Relaxed surfaces of LiAuO2 (P42/mmc)

Miller indices refer to the conventional cell with roughly a = 3.1 Å, c = 9.7 Å. A slab's termination, or an adsorbate's site, needn't be the most stable one. Unless it was free, the lattice is the bulk crystal's, which may come from another functional.

A (001) slab (8 Au, 8 Li and 16 O atoms), relaxed in r2SCAN:
32
Lattice="4.3949 0 0 0 4.3949 0 0 0 33.5684" pbc="T T F"
Li 0 0 7.44
O 3.272 1.123 8.241
O 1.123 3.272 8.241
Au 2.197 0 9.536
Au 0 2.197 9.536
O 3.295 1.1 10.826
O 1.1 3.295 10.826
Li 0 0 11.952
Li 2.197 2.197 11.952
O 1.099 1.099 13.077
O 3.296 3.296 13.077
Au 2.197 0 14.367
Au 0 2.197 14.367
O 1.099 1.099 15.657
O 3.296 3.296 15.657
Li 0 0 16.784
Li 2.197 2.197 16.784
O 3.296 1.099 17.911
O 1.099 3.296 17.911
Au 2.197 0 19.201
Au 0 2.197 19.201
O 3.296 1.099 20.491
O 1.099 3.296 20.491
Li 0 0 21.616
Li 2.197 2.197 21.616
O 1.097 1.097 22.742
O 3.298 3.298 22.742
Au 2.197 0 24.033
Au 0 2.197 24.033
O 1.075 1.075 25.328
O 3.32 3.32 25.328
Li 2.197 2.197 26.128

A (001) slab (4 Au, 4 Li and 8 O atoms), relaxed in r2SCAN with the first 8 atoms held:
16
Lattice="3.1077 0 0 0 3.1077 0 0 0 32.4403" pbc="T T F"
Li 0 0 11.947
O 0 1.554 13.075
Au 1.554 1.554 14.366
O 0 1.554 15.656
Li 0 0 16.784
O 1.554 0 17.912
Au 1.554 1.554 19.203
O 1.554 0 20.493
Li 0 0 7.284
O 1.554 0 8.098
Au 1.554 1.554 9.484
O 1.554 0 10.79
Li 0 0 21.637
O 0 1.554 22.769
Au 1.554 1.554 24.058
O 0 1.554 25.285

A (102) slab (8 Au, 8 Li and 16 O atoms), relaxed in r2SCAN:
32
Lattice="3.1077 0 0 0 11.4987 0 0 0 23.4588" pbc="T T F"
O 0 2.415 6.973
O 1.554 10.991 7.182
Li 0 0.561 7.451
Au 1.554 3.496 7.624
Li 0 6.428 8.014
Au 1.554 9.365 8.072
O 0 4.606 8.306
O 1.554 7.341 8.498
O 0 0.458 9.564
O 1.554 9.324 10.093
Au 1.554 1.555 10.24
Li 0 4.463 10.241
Au 1.554 7.381 10.514
Li 0 10.324 10.606
O 0 2.645 10.936
O 1.554 5.42 10.935
O 1.554 7.498 12.524
O 0 10.274 12.523
Li 0 2.594 12.852
Au 1.554 5.538 12.945
Li 0 8.455 13.218
Au 1.554 11.364 13.219
O 1.554 3.595 13.366
O 0 0.962 13.894
O 1.554 5.577 14.96
O 0 8.313 15.153
Au 1.554 3.553 15.387
Li 0 6.491 15.444
Au 1.554 9.423 15.835
Li 0 0.859 16.008
O 1.554 1.927 16.277
O 0 10.504 16.486

A (203) slab (16 Au, 16 Li and 32 O atoms), relaxed in r2SCAN with the first 25 atoms held:
64
Lattice="3.1077 0 0 0 21.4774 0 0 0 26.1183" pbc="T T F"
O 0 12.585 10.889
Li 0 16.601 11.099
O 1.554 9.878 11.309
Au 1.554 13.747 11.449
O 1.554 17.617 11.589
Li 0 10.894 11.799
O 0 14.91 12.009
Au 1.554 8.041 12.149
O 0 1.172 12.289
Li 0 5.187 12.499
O 1.554 19.942 12.709
Au 1.554 2.334 12.849
O 1.554 6.204 12.989
Li 0 20.958 13.199
O 0 3.497 13.409
Au 1.554 18.105 13.549
O 0 11.236 13.689
Li 0 15.252 13.899
O 1.554 8.529 14.109
Au 1.554 12.398 14.249
O 1.554 16.268 14.388
Li 0 9.545 14.599
O 0 13.561 14.809
Au 1.554 6.692 14.949
O 0 21.3 15.088
O 1.554 1.107 7.033
Li 0 1.943 7.436
O 0 14.054 8.014
Au 1.554 20.957 8.009
O 1.554 11.162 8.427
Li 0 18.083 8.505
Au 1.554 15.184 8.569
Li 0 12.261 8.722
O 1.554 19.049 8.799
O 0 16.347 9.14
O 0 2.588 9.289
Au 1.554 9.538 9.34
Au 1.554 3.728 9.892
Li 0 6.661 9.907
O 1.554 21.317 10.056
O 1.554 7.603 10.169
Li 0 0.905 10.389
O 0 4.871 10.496
Au 1.554 19.459 10.776
Li 0 3.721 15.316
O 1.554 18.556 15.501
O 1.554 4.83 15.635
Au 1.554 0.951 15.731
Li 0 19.545 16.057
Au 1.554 16.653 16.329
O 0 2.092 16.355
O 0 9.742 16.566
O 1.554 7.028 16.937
Li 0 13.907 16.98
Au 1.554 10.925 17.107
Li 0 8.01 17.239
O 1.554 15.027 17.25
Au 1.554 5.062 17.649
O 0 12.07 17.626
O 0 19.788 17.972
Li 0 2.369 18.452
O 1.554 3.478 18.627
Au 1.554 20.897 18.562
O 0 0.538 19.123

A (103) slab (10 Au, 10 Li and 20 O atoms), relaxed in r2SCAN with the first 16 atoms held:
40
Lattice="3.1077 0 0 0 13.4353 0 0 0 25.4085" pbc="T T F"
Au 1.554 2.405 10.69
Li 0 5.224 11.249
O 0 3.334 11.585
O 1.554 10.052 11.585
Au 1.554 8.044 11.809
O 1.554 6.037 12.032
O 0 12.754 12.032
Li 0 10.864 12.368
Au 1.554 0.248 12.928
Li 0 3.068 13.487
O 0 1.178 13.823
O 1.554 7.895 13.823
Au 1.554 5.888 14.046
O 1.554 3.88 14.27
O 0 10.598 14.27
Li 0 8.707 14.606
O 1.554 0.869 7.031
O 0 3.798 7.497
Au 1.554 12.507 7.526
Li 0 1.884 7.583
O 1.554 10.5 7.648
Au 1.554 4.679 8.394
Li 0 7.428 9.094
O 0 5.593 9.317
O 1.554 12.208 9.506
Au 1.554 10.225 9.595
O 0 1.525 9.736
O 1.554 8.212 9.782
Li 0 13.115 10.167
Au 1.554 11.518 15.17
Li 0 1 15.843
O 1.554 5.697 16.065
O 0 12.44 16.096
Au 1.554 3.605 16.305
O 1.554 1.734 16.627
Li 0 6.479 16.616
O 0 8.365 16.613
Au 1.554 9.275 17.523
Li 0 11.906 17.824
O 0 10.198 18.428
